Relaxed structures from a DFT study of N on O's site in amorphous Ga-Zn oxide (Ga:Zn = 1:1)

They can include metastable forms and reference structures, such as a clean host or a free molecule. Learned potentials proposed many of the starting structures, and made any amorphous part.

A periodic cell (Ga36NO89Zn36, charge +1), relaxed in r2SCAN:
162
Lattice="12.65 0 0 0 12.65 0 0 0 12.65" pbc="T T T"
O 5.299 3.409 0.036
O 10.09 9.228 0.202
O 7.173 9.999 0.221
Zn 10.57 0.071 0.361
O 7.853 6.95 0.419
O 5.593 0.418 0.467
Ga 6.559 8.3 0.586
O 11.212 6.643 0.695
Ga 3.892 12.292 0.669
Ga 9.227 3.145 0.834
Ga 3.868 4.221 0.853
Zn 7.077 11.838 0.874
O 10.635 1.921 1.012
Ga 6.14 2.109 1.01
Zn 2.43 9.422 1.041
O 4.193 10.483 0.961
O 2.522 2.947 1.05
Zn 9.571 7.588 1.1
Zn 11.594 9.883 1.136
O 0.81 10.608 1.126
O 1.104 5.701 1.286
O 7.814 2.286 1.607
O 9.78 4.58 1.925
Ga 11.966 5.478 1.908
O 3.961 5.617 2.004
O 11.214 11.796 2.011
O 3.306 0.247 2.317
O 0.551 1.133 2.336
Ga 0.401 11.936 2.347
Ga 2.329 1.771 2.449
O 6.143 8.337 2.406
Ga 11.617 2.149 2.492
Ga 2.319 6.378 2.485
O 2.264 8.2 2.475
O 5.184 2.418 2.638
Zn 5.483 6.553 2.835
O 6.376 11.782 2.834
O 12.258 3.842 2.884
O 6.788 5.083 3.041
O 9.177 7.268 3.031
Zn 5.122 10.031 2.959
Ga 8.614 5.419 3.063
O 11.72 9.209 3.053
Zn 5.061 0.502 3.234
O 8.812 10.239 3.591
Zn 10.567 10.87 3.592
O 11.811 6.342 3.663
Zn 1.095 9.245 3.683
Ga 6.05 3.55 3.786
Ga 10.771 7.868 3.866
Zn 7.71 8.541 3.875
O 1.008 11.208 3.931
O 10.6 1.913 4.076
O 2.337 2.455 4.138
O 1.993 5.568 4.126
Zn 1.064 3.828 4.276
O 3.707 10.148 4.267
Ga 7.477 11.271 4.282
Zn 11.107 4.609 4.577
O 4.623 6.783 4.589
Zn 8.921 2.597 4.695
O 9.228 4.662 4.698
O 6.468 9.834 4.838
O 7.136 2.789 5.034
O 4.457 0.668 5.093
Zn 3.568 8.437 5.09
O 4.702 3.768 5.188
Zn 0.596 6.489 5.236
O 7.484 7.152 5.219
O 11.252 11.767 5.216
Zn 3.509 5.359 5.325
O 1.591 8.226 5.302
Ga 3.63 2.269 5.428
Ga 11.082 0.942 5.566
O 10.65 8.434 5.6
Zn 3.664 11.471 5.61
Ga 0.558 11.764 5.614
O 7.612 12.587 5.564
O 12.607 4.469 5.719
O 0.191 1.061 5.992
Ga 5.868 6.917 5.988
Zn 8.389 5.75 6.168
Zn 5.906 0.379 6.387
Zn 10.926 10.191 6.581
O 2.141 12.192 6.608
O 9.744 1.494 6.701
Zn 6.301 3.494 6.69
Zn 6.143 9.69 6.706
O 4.768 8.175 6.804
O 6.497 5.409 7.003
O 0.245 10.468 7.029
Ga 8.64 0.019 7.137
O 2.752 2.512 7.082
Zn 0.978 8.558 7.118
O 5.071 11.31 7.074
O 3.162 5.632 7.195
O 12.516 6.887 7.15
Ga 10.749 7.478 7.206
O 9.341 11.005 7.197
Ga 1.484 1.184 7.325
O 9.774 5.987 7.398
O 5.861 1.889 7.555
Zn 12.622 4.925 7.583
Zn 3.519 7.36 8.14
O 7.262 8.822 8.072
Ga 3.014 4.105 8.239
O 10.415 8.899 8.311
Zn 10.059 2.419 8.51
Ga 1.302 11.194 8.514
O 2.139 8.613 8.616
Ga 8.694 9.941 8.589
O 0.726 0.413 8.832
O 8.545 3.586 8.819
O 11.37 3.919 8.824
O 1.313 4.208 8.838
N 7.83 0.043 8.886
Zn 6.021 5.462 8.88
Ga 4.808 11.263 8.913
O 7.24 11.317 8.887
Zn 9.789 5.12 9.107
Ga 6.363 1.24 9.208
O 4.567 4.209 9.202
O 2.957 11.521 9.2
O 5.032 7.069 9.541
O 10.527 0.96 9.634
Ga 6.284 8.519 9.618
O 5.113 0.129 9.888
O 0.436 10.369 9.931
Zn 11.304 9.519 9.992
O 5.081 9.82 10.011
Ga 0.048 3.791 10.123
O 9.551 10.46 10.235
Zn 3.242 0.475 10.255
Ga 12.184 0.737 10.315
Ga 1.45 8.64 10.381
Zn 9.141 12.511 10.394
O 6.387 2.54 10.503
Ga 7.852 3.651 10.535
O 7.11 5.384 10.492
O 3.166 2.346 10.616
O 9.883 6.33 10.634
O 12.327 8.067 10.831
O 7.705 8.386 10.767
Ga 4.665 3.344 10.864
O 2.383 7.086 10.918
O 0.278 2.259 11.06
Ga 4.149 6.71 11.191
O 12.595 5.132 11.339
Ga 8.182 6.672 11.257
Ga 11.487 6.595 11.513
O 9.135 3.555 11.747
O 2.319 9.654 11.734
Zn 4.291 9.716 11.744
O 12.04 12.269 11.747
O 3.594 5.007 11.796
Zn 1.077 11.254 11.809
Ga 8.762 10.105 11.911
O 2.523 0.06 12.136
Zn 1.908 2.037 12.071
Zn 1.625 5.731 12.052
O 5.006 7.898 12.299
O 8.815 12.042 12.334

A periodic cell (Ga36NO89Zn36, charge +1), relaxed in HSE06:
162
Lattice="12.65 0 0 0 12.65 0 0 0 12.65" pbc="T T T"
O 5.287 3.4 0.028
O 10.097 9.221 0.218
O 7.191 10 0.225
Zn 10.579 0.082 0.367
O 7.853 6.952 0.412
O 5.587 0.414 0.468
Ga 6.566 8.306 0.575
O 11.208 6.609 0.689
Ga 3.891 12.292 0.671
Ga 9.212 3.138 0.844
Ga 3.866 4.222 0.845
O 4.188 10.489 0.948
Zn 7.078 11.841 0.873
O 10.63 1.926 1.027
Ga 6.131 2.106 0.999
Zn 2.432 9.441 1.045
O 2.523 2.95 1.05
Zn 9.572 7.565 1.098
O 0.811 10.621 1.134
Zn 11.596 9.883 1.158
O 1.126 5.718 1.281
O 7.804 2.25 1.58
O 9.742 4.559 1.945
Ga 12.01 5.5 1.907
O 3.966 5.619 1.993
O 11.217 11.795 2.018
O 3.306 0.26 2.31
O 0.547 1.137 2.34
Ga 2.323 1.775 2.446
O 6.15 8.334 2.395
Ga 0.398 11.94 2.356
Ga 11.617 2.161 2.494
Ga 2.339 6.388 2.482
O 2.257 8.204 2.469
O 5.192 2.42 2.631
Zn 5.49 6.551 2.834
O 6.377 11.783 2.841
O 12.262 3.857 2.864
O 9.185 7.26 3.037
Zn 5.138 10.025 2.972
O 6.787 5.078 3.057
Ga 8.607 5.416 3.081
O 11.718 9.209 3.064
Zn 5.061 0.509 3.229
O 8.813 10.248 3.61
Zn 10.568 10.873 3.598
O 11.822 6.353 3.653
Zn 1.103 9.248 3.691
Ga 6.05 3.541 3.784
Ga 10.771 7.868 3.868
Zn 7.713 8.545 3.879
O 0.998 11.213 3.937
O 10.619 1.935 4.088
O 2.333 2.46 4.131
O 2.004 5.575 4.117
Zn 1.068 3.843 4.263
O 3.714 10.141 4.272
Ga 7.474 11.274 4.286
Zn 11.115 4.616 4.54
O 4.629 6.779 4.59
Zn 8.937 2.618 4.734
O 9.236 4.672 4.714
O 6.472 9.837 4.838
O 7.14 2.792 5.026
O 4.459 0.671 5.09
Zn 3.572 8.433 5.098
O 4.697 3.752 5.18
Zn 0.602 6.49 5.235
O 7.48 7.155 5.223
O 11.254 11.774 5.221
Zn 3.519 5.353 5.319
O 1.593 8.225 5.309
Ga 3.619 2.26 5.421
Ga 11.086 0.945 5.566
O 10.651 8.432 5.6
Zn 3.663 11.475 5.604
Ga 0.555 11.77 5.619
O 7.606 12.573 5.58
O 12.607 4.482 5.703
O 0.186 1.059 6.006
Ga 5.869 6.91 5.987
Zn 8.386 5.758 6.179
Zn 5.897 0.372 6.394
Zn 10.925 10.193 6.587
O 2.139 12.202 6.589
O 9.744 1.493 6.694
Zn 6.288 3.484 6.673
Zn 6.142 9.689 6.707
O 4.774 8.165 6.803
O 6.489 5.403 7.001
O 0.25 10.478 7.035
Ga 8.641 0.022 7.14
O 2.75 2.503 7.076
O 12.505 6.89 7.147
Zn 0.97 8.558 7.121
O 5.062 11.303 7.076
O 3.165 5.625 7.188
Ga 10.745 7.484 7.206
O 9.357 11.02 7.217
Ga 1.487 1.174 7.324
O 9.757 6.013 7.417
O 5.871 1.883 7.558
Zn 12.617 4.923 7.57
Zn 3.522 7.356 8.143
O 7.264 8.836 8.081
Ga 3.011 4.102 8.228
O 10.416 8.907 8.303
Zn 10.064 2.42 8.514
Ga 1.277 11.198 8.529
O 2.127 8.595 8.62
Ga 8.693 9.951 8.591
O 0.717 0.412 8.827
O 8.553 3.579 8.836
O 11.373 3.924 8.819
O 1.312 4.204 8.822
N 7.826 0.033 8.882
Zn 6.01 5.457 8.883
Ga 4.779 11.257 8.904
O 7.253 11.331 8.876
Zn 9.786 5.117 9.109
Ga 6.365 1.231 9.207
O 4.555 4.204 9.199
O 2.939 11.532 9.183
O 5.032 7.069 9.544
O 10.53 0.961 9.637
Ga 6.279 8.524 9.617
O 5.111 0.118 9.869
O 0.427 10.36 9.935
Zn 11.298 9.5 9.989
O 5.071 9.82 9.999
Ga 0.054 3.796 10.108
O 9.54 10.442 10.245
Zn 3.255 0.47 10.268
Ga 12.183 0.747 10.314
Ga 1.445 8.634 10.383
Zn 9.145 12.501 10.385
O 6.381 2.537 10.493
Ga 7.847 3.643 10.541
O 7.112 5.373 10.488
O 3.17 2.343 10.619
O 9.876 6.321 10.646
O 12.325 8.053 10.832
O 7.68 8.368 10.771
Ga 4.664 3.34 10.855
O 2.395 7.096 10.926
O 0.284 2.268 11.042
Ga 4.156 6.715 11.193
O 12.607 5.136 11.322
Ga 8.172 6.665 11.253
Ga 11.484 6.581 11.509
O 2.307 9.65 11.733
Zn 4.277 9.707 11.735
O 12.048 12.285 11.746
O 9.114 3.543 11.761
O 3.604 5.016 11.795
Zn 1.075 11.256 11.815
Ga 8.785 10.118 11.936
Zn 1.632 5.733 12.038
O 2.529 0.06 12.135
Zn 1.909 2.037 12.067
O 5.013 7.902 12.294
O 8.83 12.042 12.335

A periodic cell (Ga36O90Zn36), relaxed in r2SCAN:
162
Lattice="12.65 0 0 0 12.65 0 0 0 12.65" pbc="T T T"
O 5.364 3.414 0.074
Zn 10.71 0.152 0.348
O 7.877 7.065 0.347
O 10.186 9.281 0.296
O 7.293 10.069 0.35
O 5.73 0.403 0.546
Ga 6.58 8.385 0.629
O 11.233 6.659 0.744
Ga 4.01 12.275 0.736
Ga 9.288 3.214 0.863
Ga 3.911 4.205 0.893
O 4.218 10.454 0.953
O 10.659 1.968 1.068
Ga 6.174 2.109 1.065
O 2.554 2.948 1.078
Zn 9.59 7.603 1.102
Zn 2.477 9.413 1.105
O 0.916 10.627 1.21
O 1.089 5.695 1.345
Zn 11.706 9.827 1.296
Zn 7.296 11.937 1.271
O 7.839 2.445 1.754
O 9.805 4.655 1.926
Ga 11.938 5.484 1.992
O 3.956 5.602 2.042
O 11.321 11.791 1.952
O 3.286 0.244 2.334
O 0.574 1.125 2.389
O 6.136 8.325 2.426
Ga 2.337 1.787 2.486
Ga 2.31 6.36 2.538
O 2.335 8.179 2.534
Ga 0.471 11.915 2.454
Ga 11.648 2.138 2.56
O 5.178 2.424 2.649
Zn 5.469 6.562 2.841
O 12.271 3.829 2.925
O 6.082 11.676 2.938
O 9.148 7.33 3.031
O 8.492 12.513 3.005
O 6.792 5.126 3.058
Ga 8.632 5.452 3.111
O 11.863 9.079 3.078
Zn 5.077 9.964 3.11
Zn 4.985 0.53 3.314
Zn 10.142 11.479 3.36
Zn 8.485 1.716 3.592
O 11.768 6.291 3.738
Ga 6.087 3.566 3.782
Zn 1.12 9.225 3.762
Ga 10.781 7.868 3.88
O 10.5 1.953 4.042
Zn 7.713 8.519 3.964
O 8.998 10.118 4.147
O 0.97 11.208 4.065
O 2.37 2.49 4.168
O 1.986 5.549 4.18
Ga 7.491 11.36 4.228
Zn 1.038 3.815 4.332
O 3.607 10.075 4.358
O 4.648 6.75 4.623
Zn 10.999 4.437 4.659
O 9.197 4.833 4.73
O 7.275 2.637 4.8
O 6.452 9.852 4.752
O 4.387 0.651 5.165
O 4.78 3.744 5.2
Zn 3.537 8.359 5.177
O 11.055 11.846 5.183
Zn 3.535 5.301 5.317
Zn 0.541 6.458 5.264
O 7.498 7.276 5.426
O 1.579 8.172 5.367
Ga 3.654 2.296 5.479
Ga 10.916 1.039 5.587
Zn 3.465 11.486 5.588
O 10.614 8.344 5.658
Ga 0.322 11.728 5.706
O 12.546 4.395 5.761
O 7.538 12.373 5.816
Zn 10.06 10.188 5.867
O 0.058 1.078 5.978
Ga 5.867 6.832 6.04
Zn 8.462 5.808 6.212
Zn 5.821 0.291 6.44
Zn 6.667 3.361 6.538
Zn 6.081 9.693 6.583
O 2.02 12.231 6.629
O 9.751 1.326 6.938
O 4.787 8.118 6.857
O 6.553 5.305 6.991
O 2.715 2.518 7.098
Zn 0.928 8.627 7.147
O 0.19 10.467 7.109
O 4.942 11.239 7.079
O 3.196 5.588 7.187
O 12.565 6.863 7.195
Ga 1.379 1.223 7.274
Ga 10.818 7.466 7.278
Ga 8.639 12.537 7.303
O 5.958 1.887 7.496
O 9.85 5.953 7.452
O 9.337 10.868 7.494
Zn 12.579 4.889 7.611
Zn 3.463 7.301 8.14
O 7.132 9.19 8.123
Ga 3.013 4.087 8.253
Ga 1.146 11.26 8.533
Zn 10.013 2.379 8.591
O 10.359 8.587 8.632
O 2.127 8.564 8.652
O 0.619 0.478 8.81
O 8.528 3.61 8.844
Ga 8.815 9.585 8.786
O 11.378 3.87 8.891
O 1.32 4.231 8.865
Zn 6.028 5.391 8.851
Ga 4.528 11.187 8.856
O 7.901 0.263 8.963
Zn 9.818 5.099 9.15
Ga 6.356 1.253 9.166
O 4.554 4.199 9.231
O 2.794 11.562 9.284
O 5.013 7.031 9.515
Ga 6.181 8.522 9.568
O 5.128 0.049 9.721
O 10.497 1.025 9.844
O 5.037 9.863 10.015
O 0.414 10.361 9.986
Zn 11.326 9.519 10.086
Ga 0.081 3.797 10.165
Zn 3.321 0.485 10.317
O 9.481 10.481 10.338
Ga 12.202 0.781 10.357
Ga 1.454 8.626 10.414
O 6.362 2.501 10.507
Ga 7.819 3.638 10.546
O 7.059 5.359 10.529
O 7.752 8.326 10.478
Zn 9.122 12.525 10.457
O 3.208 2.341 10.667
O 9.878 6.232 10.733
Ga 4.682 3.372 10.903
O 12.352 8.048 10.915
O 2.416 7.082 10.988
O 0.333 2.277 11.114
Ga 4.188 6.701 11.206
Ga 8.156 6.691 11.204
O 12.622 5.131 11.386
Ga 11.493 6.577 11.566
O 9.071 3.425 11.77
O 3.652 5.001 11.833
O 2.312 9.632 11.773
Zn 4.272 9.726 11.759
O 12.165 12.306 11.785
Zn 1.153 11.259 11.876
Zn 1.952 2.001 12.118
Zn 1.633 5.757 12.128
Ga 8.9 10.28 12.122
O 2.647 0.051 12.179
O 5.108 7.936 12.225
O 8.919 12.159 12.425

A periodic cell (Ga36NO89Zn36, net moment 1 μB), relaxed in r2SCAN:
162
Lattice="12.65 0 0 0 12.65 0 0 0 12.65" pbc="T T T"
O 5.397 3.463 0.148
O 7.886 7.198 0.073
O 7.19 10.031 0.149
Zn 10.687 0.152 0.401
O 10.182 9.216 0.366
O 5.634 0.49 0.485
Ga 6.523 8.354 0.587
O 11.189 6.572 0.693
Ga 3.944 12.337 0.716
Ga 9.245 3.143 0.813
O 4.276 10.529 0.932
Zn 7.073 11.869 0.939
O 10.688 1.982 1.035
Ga 3.948 4.261 0.957
O 2.589 2.998 1.135
Zn 9.541 7.49 1.068
Ga 6.168 2.14 1.154
Zn 2.553 9.484 1.163
Zn 11.701 9.879 1.242
O 0.911 10.605 1.234
O 1.15 5.864 1.293
O 7.898 2.225 1.768
O 9.633 4.593 1.867
Ga 12.045 5.592 1.987
O 11.317 11.829 1.994
O 4.004 5.665 2.108
O 0.612 1.171 2.291
O 3.369 0.294 2.368
O 6.158 8.333 2.397
Ga 0.479 11.974 2.409
Ga 2.375 1.811 2.522
Ga 11.706 2.231 2.496
Ga 2.353 6.423 2.531
O 2.393 8.261 2.652
O 5.267 2.457 2.772
O 12.365 3.921 2.788
O 6.471 11.913 2.87
Zn 5.501 6.603 2.985
O 9.129 7.256 2.99
Ga 8.619 5.397 3.143
O 11.684 9.235 3.115
Zn 5.286 10.14 3.077
O 6.762 5.13 3.203
Zn 5.087 0.536 3.351
Zn 10.404 11.077 3.491
O 8.833 10.086 3.576
Zn 8.497 1.892 3.68
O 11.834 6.456 3.656
Zn 0.893 9.282 3.744
Ga 10.681 7.899 3.89
Zn 7.7 8.54 3.899
Ga 6.046 3.609 4.024
O 1.016 11.266 4.014
O 9.087 0.126 4.12
O 10.667 2.207 4.071
O 2.277 2.467 4.21
O 2.004 5.638 4.176
O 3.732 10.285 4.22
Zn 1.057 3.907 4.267
Ga 7.715 11.422 4.284
Zn 3.362 8.485 4.614
Zn 10.963 4.113 4.744
O 9.267 4.859 4.749
O 6.486 9.933 4.681
O 4.634 6.974 4.777
O 7.309 2.726 4.999
O 4.389 0.726 5.161
O 4.614 3.839 5.2
Zn 0.471 6.495 5.212
O 11.167 11.615 5.234
Ga 10.595 0.786 5.339
O 1.519 8.263 5.298
Zn 3.521 5.446 5.382
O 7.537 7.327 5.4
Ga 3.592 2.345 5.505
Zn 3.438 11.56 5.571
O 12.557 4.452 5.713
O 10.612 8.377 5.68
Ga 0.365 11.821 5.654
O 12.5 1.039 5.965
Ga 5.939 6.96 6.144
O 7.332 12.051 6.071
Zn 8.435 5.811 6.181
Zn 5.747 0.375 6.516
Zn 6.224 10.067 6.521
Zn 10.817 10.151 6.552
O 1.961 12.288 6.619
O 9.632 1.227 6.855
Zn 7.153 3.27 6.92
O 6.587 5.333 7.002
O 2.607 2.532 7.102
Zn 1 8.581 7.137
O 0.168 10.443 7.074
O 4.76 11.299 7.084
Ga 1.203 1.276 7.215
O 3.142 5.642 7.244
O 12.572 6.854 7.172
Ga 10.803 7.389 7.256
O 5.201 8.136 7.344
O 9.837 5.888 7.435
Ga 8.58 12.42 7.385
O 5.912 1.94 7.583
Zn 12.594 4.87 7.578
O 9.543 10.922 7.694
Zn 3.492 7.303 8.225
O 7.079 9.871 8.21
Ga 2.972 4.092 8.253
Zn 10.07 2.237 8.471
O 10.403 8.628 8.533
Ga 1.08 11.285 8.535
O 8.458 3.446 8.682
O 2.144 8.591 8.652
O 0.518 0.48 8.788
O 11.349 3.771 8.841
Zn 5.938 5.378 8.825
Ga 8.78 9.56 8.838
O 1.274 4.223 8.871
Ga 4.431 11.149 8.869
N 7.859 0.23 9.097
Zn 9.79 4.976 9.092
Ga 6.043 8.531 9.093
Ga 6.251 1.206 9.241
O 4.488 4.169 9.255
O 2.705 11.595 9.313
O 4.975 6.947 9.604
O 7.721 8.086 9.831
O 5.042 12.633 9.795
O 10.449 1 9.88
O 4.896 9.732 9.927
O 0.383 10.334 9.979
Ga 0.037 3.734 10.146
Zn 11.3 9.475 10.108
Zn 3.238 0.511 10.331
Ga 12.155 0.74 10.382
O 7.106 5.268 10.422
Ga 1.446 8.623 10.419
O 9.49 10.36 10.443
O 6.284 2.499 10.541
Ga 7.794 3.546 10.467
Zn 9.095 12.456 10.515
O 9.882 6.164 10.642
O 3.183 2.345 10.767
O 2.382 7.062 10.943
O 12.336 8.009 10.905
Ga 4.647 3.398 10.957
Ga 8.135 6.705 10.953
O 0.307 2.234 11.125
Ga 4.154 6.717 11.239
O 12.604 5.07 11.372
Ga 11.475 6.518 11.518
O 9.024 3.243 11.698
Zn 4.277 9.714 11.722
O 2.302 9.62 11.807
O 12.098 12.241 11.797
O 3.638 5.009 11.888
Zn 1.124 11.232 11.867
Zn 1.627 5.715 12.063
O 2.541 0.068 12.216
Zn 1.905 2.043 12.193
Ga 8.93 10.239 12.217
O 4.963 7.927 12.356
O 8.883 12.11 12.516

A periodic cell (Ga36NO89Zn36, net moment 1 μB), relaxed in HSE06:
162
Lattice="12.65 0 0 0 12.65 0 0 0 12.65" pbc="T T T"
O 5.387 3.452 0.146
O 7.885 7.204 0.068
O 7.199 10.026 0.159
Zn 10.689 0.155 0.405
O 10.182 9.213 0.365
O 5.635 0.49 0.495
Ga 6.526 8.355 0.589
O 11.184 6.546 0.685
Ga 3.946 12.34 0.714
Ga 9.234 3.137 0.818
O 4.268 10.537 0.915
Zn 7.072 11.866 0.939
O 10.684 1.986 1.043
Ga 3.945 4.258 0.951
O 2.587 2.998 1.129
Zn 9.544 7.482 1.064
Ga 6.169 2.142 1.153
Zn 2.551 9.499 1.167
O 0.907 10.614 1.238
O 1.157 5.869 1.296
Zn 11.691 9.88 1.259
O 7.895 2.207 1.766
O 9.59 4.591 1.861
Ga 12.061 5.608 1.987
O 11.313 11.826 1.998
O 4.001 5.664 2.097
O 0.606 1.17 2.295
O 3.369 0.308 2.357
O 6.16 8.328 2.397
Ga 0.469 11.974 2.413
Ga 2.366 1.812 2.513
Ga 11.706 2.236 2.494
Ga 2.36 6.427 2.53
O 2.388 8.26 2.65
O 5.278 2.46 2.77
O 12.351 3.93 2.782
O 6.472 11.913 2.879
Zn 5.497 6.6 2.988
O 9.139 7.256 2.99
Ga 8.611 5.403 3.146
O 11.68 9.236 3.123
Zn 5.302 10.137 3.1
O 6.759 5.13 3.211
Zn 5.083 0.543 3.341
Zn 10.404 11.087 3.508
O 11.844 6.472 3.647
O 8.834 10.095 3.582
Zn 8.495 1.885 3.68
Zn 0.89 9.285 3.747
Ga 10.682 7.901 3.894
Zn 7.707 8.547 3.9
Ga 6.045 3.608 4.024
O 1.002 11.27 4.014
O 9.091 0.128 4.134
O 10.68 2.199 4.072
O 2.276 2.479 4.194
O 2.01 5.643 4.172
O 3.742 10.277 4.23
Zn 1.053 3.92 4.254
Ga 7.718 11.425 4.288
Zn 3.35 8.481 4.616
Zn 10.96 4.107 4.729
O 9.273 4.871 4.745
O 6.501 9.939 4.693
O 4.634 6.971 4.784
O 7.312 2.738 4.995
O 4.395 0.734 5.156
O 4.61 3.828 5.193
Zn 0.472 6.498 5.21
O 11.172 11.623 5.246
Ga 10.603 0.79 5.347
O 1.513 8.266 5.302
Zn 3.527 5.441 5.381
O 7.524 7.322 5.39
Ga 3.58 2.341 5.491
Zn 3.45 11.563 5.574
O 12.552 4.458 5.7
O 10.609 8.382 5.679
Ga 0.368 11.826 5.657
O 12.504 1.037 5.977
Ga 5.938 6.959 6.147
O 7.337 12.058 6.074
Zn 8.431 5.818 6.173
Zn 5.746 0.378 6.514
Zn 6.238 10.081 6.53
Zn 10.822 10.16 6.566
O 1.966 12.295 6.598
O 9.641 1.223 6.858
Zn 7.13 3.272 6.918
O 6.582 5.333 7.003
O 2.608 2.525 7.093
Zn 0.99 8.578 7.142
O 0.178 10.452 7.081
O 4.768 11.302 7.088
Ga 1.213 1.264 7.215
O 3.146 5.635 7.242
O 12.556 6.854 7.166
Ga 10.795 7.395 7.252
O 9.812 5.916 7.444
O 5.207 8.12 7.355
Ga 8.587 12.424 7.382
O 5.922 1.929 7.594
Zn 12.591 4.87 7.567
O 9.535 10.923 7.698
Ga 2.972 4.087 8.244
Zn 3.496 7.296 8.234
O 7.087 9.852 8.211
Zn 10.068 2.241 8.477
O 10.404 8.639 8.523
Ga 1.069 11.281 8.552
O 8.46 3.444 8.694
O 2.129 8.567 8.66
O 0.525 0.475 8.787
O 11.35 3.784 8.835
Zn 5.934 5.377 8.834
Ga 8.781 9.559 8.843
O 1.274 4.212 8.852
Ga 4.43 11.146 8.867
N 7.862 0.231 9.096
Zn 9.782 4.978 9.084
Ga 6.046 8.529 9.095
Ga 6.251 1.201 9.251
O 4.48 4.166 9.253
O 2.705 11.596 9.291
O 4.977 6.947 9.616
O 7.718 8.082 9.835
O 5.047 12.623 9.792
O 10.458 0.996 9.874
O 4.897 9.732 9.918
O 0.379 10.328 9.986
Ga 0.04 3.742 10.13
Zn 11.3 9.458 10.108
Zn 3.251 0.501 10.334
Ga 12.159 0.75 10.379
O 7.116 5.265 10.419
Ga 1.441 8.615 10.426
O 9.486 10.348 10.448
O 6.278 2.503 10.534
Ga 7.79 3.543 10.471
Zn 9.114 12.443 10.512
O 9.878 6.161 10.643
O 3.189 2.339 10.761
O 12.335 7.994 10.905
Ga 4.643 3.396 10.952
Ga 8.133 6.703 10.954
O 2.392 7.07 10.964
O 0.311 2.245 11.105
Ga 4.159 6.717 11.248
O 12.615 5.075 11.353
Ga 11.472 6.505 11.513
O 9 3.226 11.71
Zn 4.266 9.702 11.714
O 2.293 9.617 11.807
O 12.107 12.26 11.795
O 3.648 5.009 11.887
Zn 1.125 11.235 11.875
Zn 1.628 5.717 12.063
O 2.55 0.07 12.211
Zn 1.909 2.043 12.179
Ga 8.932 10.236 12.222
O 4.973 7.927 12.355
O 8.891 12.101 12.514
